Relaxed surfaces of BaPbTe2 (I41/amd)

Miller indices refer to the conventional cell with roughly a = 6.8 Å, c = 13.5 Å. A slab's termination, or an adsorbate's site, needn't be the most stable one. Unless it was free, the lattice is the bulk crystal's, which may come from another functional.

A (100) slab (8 Ba, 8 Pb and 16 Te atoms), relaxed in r2SCAN+rVV10 with the first 16 atoms held:
32
Lattice="6.7771 0 0 0 13.532 0 0 0 25.9657" pbc="T T F"
Pb 3.389 0 11.289
Te 0 0.109 11.289
Te 3.389 3.274 11.289
Pb 0 3.383 11.289
Te 0 6.657 11.289
Ba 3.389 6.766 11.289
Ba 0 10.149 11.289
Te 3.389 10.258 11.289
Ba 0 0 14.677
Ba 3.389 3.383 14.677
Te 0 3.492 14.677
Pb 0 6.766 14.677
Te 3.389 6.875 14.677
Te 0 10.04 14.677
Pb 3.389 10.149 14.677
Te 3.389 13.423 14.677
Ba 3.389 3.447 7.932
Te 3.389 6.886 7.885
Te 0 10.029 7.885
Ba 0 13.468 7.932
Te 0 3.419 8.12
Te 3.389 13.496 8.12
Pb 0 6.832 8.211
Pb 3.389 10.083 8.211
Pb 3.389 0.066 17.754
Pb 0 3.317 17.754
Te 0 6.73 17.845
Te 3.389 10.185 17.845
Ba 3.389 6.702 18.033
Ba 0 10.213 18.033
Te 0 0.12 18.081
Te 3.389 3.263 18.081

A (001) slab (4 Ba, 4 Pb and 8 Te atoms), relaxed in r2SCAN+rVV10 with the first 8 atoms held:
16
Lattice="6.7771 0 0 0 6.7771 0 0 0 26.1678" pbc="T T F"
Te 3.389 3.389 11.283
Pb 3.389 0 11.392
Ba 0 3.389 11.392
Te 0 0 11.502
Te 3.389 0 14.666
Pb 0 0 14.775
Ba 3.389 3.389 14.775
Te 0 3.389 14.885
Ba 0 0 8.009
Te 0 3.389 7.969
Te 3.389 0 8.167
Pb 3.389 3.389 8.239
Pb 0 3.389 17.929
Te 0 0 18.001
Ba 3.389 0 18.159
Te 3.389 3.389 18.198

A (101) slab (6 Ba, 6 Pb and 12 Te atoms), relaxed in r2SCAN+rVV10 with the first 12 atoms held:
24
Lattice="6.7771 0 0 -3.3886 7.5671 0 0 0 32.464" pbc="T T F"
Te 0 4.434 12.396
Ba 3.389 4.532 12.445
Te 0 0.088 14.009
Ba 0 7.557 13.96
Pb 0 3.015 15.475
Te 3.389 3.113 15.524
Te 0 5.942 16.94
Pb 3.389 6.04 16.989
Te 0 1.4 18.455
Ba 3.389 1.498 18.504
Ba 0 4.522 20.019
Te 3.389 4.62 20.068
Te 0 3.004 7.995
Ba 3.389 3.085 7.98
Te 3.389 6.099 9.346
Pb 0 5.705 9.615
Pb 0 1.421 10.726
Te 3.389 1.417 10.829
Te 3.389 0.071 21.635
Pb 0 0.066 21.738
Pb 3.389 3.349 22.849
Te 0 2.956 23.118
Ba 0 5.97 24.484
Te 3.389 6.05 24.469

A (105) slab (10 Ba, 10 Pb and 20 Te atoms), relaxed in r2SCAN+rVV10 with the first 16 atoms held:
40
Lattice="6.7771 0 0 -3.3886 18.2438 0 0 0 27.9419" pbc="T T F"
Ba 3.389 12.567 11.772
Te 0 12.608 11.873
Pb 3.389 1.872 12.4
Te 0 1.912 12.502
Te 3.389 9.38 12.927
Pb 0 9.42 13.028
Te 0 16.928 13.555
Ba 3.389 16.969 13.657
Ba 3.389 6.273 14.285
Te 0 6.314 14.387
Pb 0 13.822 14.913
Te 3.389 13.862 15.015
Te 3.389 3.086 15.44
Pb 0 3.126 15.542
Te 0 10.634 16.069
Ba 3.389 10.675 16.17
Te 0.298 3.702 7.891
Pb 3.214 3.465 8.37
Te 3.379 11.151 8.605
Ba 0.002 11.312 8.725
Ba -0.007 0.65 9.263
Te 3.374 0.547 9.402
Te 0.088 8.312 10.036
Pb 3.258 8.456 9.987
Te 3.215 15.7 10.47
Pb 0.153 15.837 10.758
Ba 0.003 5.024 10.964
Te 3.378 4.818 11.129
Te 0.011 0.18 16.813
Ba -0.003 18.218 16.978
Pb -0.153 7.405 17.184
Te 3.562 7.542 17.472
Te -0.088 14.93 17.906
Pb 3.519 14.786 17.955
Te 0.015 4.451 18.54
Ba 3.395 4.348 18.678
Ba -0.002 11.929 19.217
Te 3.398 12.091 19.337
Pb 0.175 1.533 19.572
Te 3.09 1.296 20.05
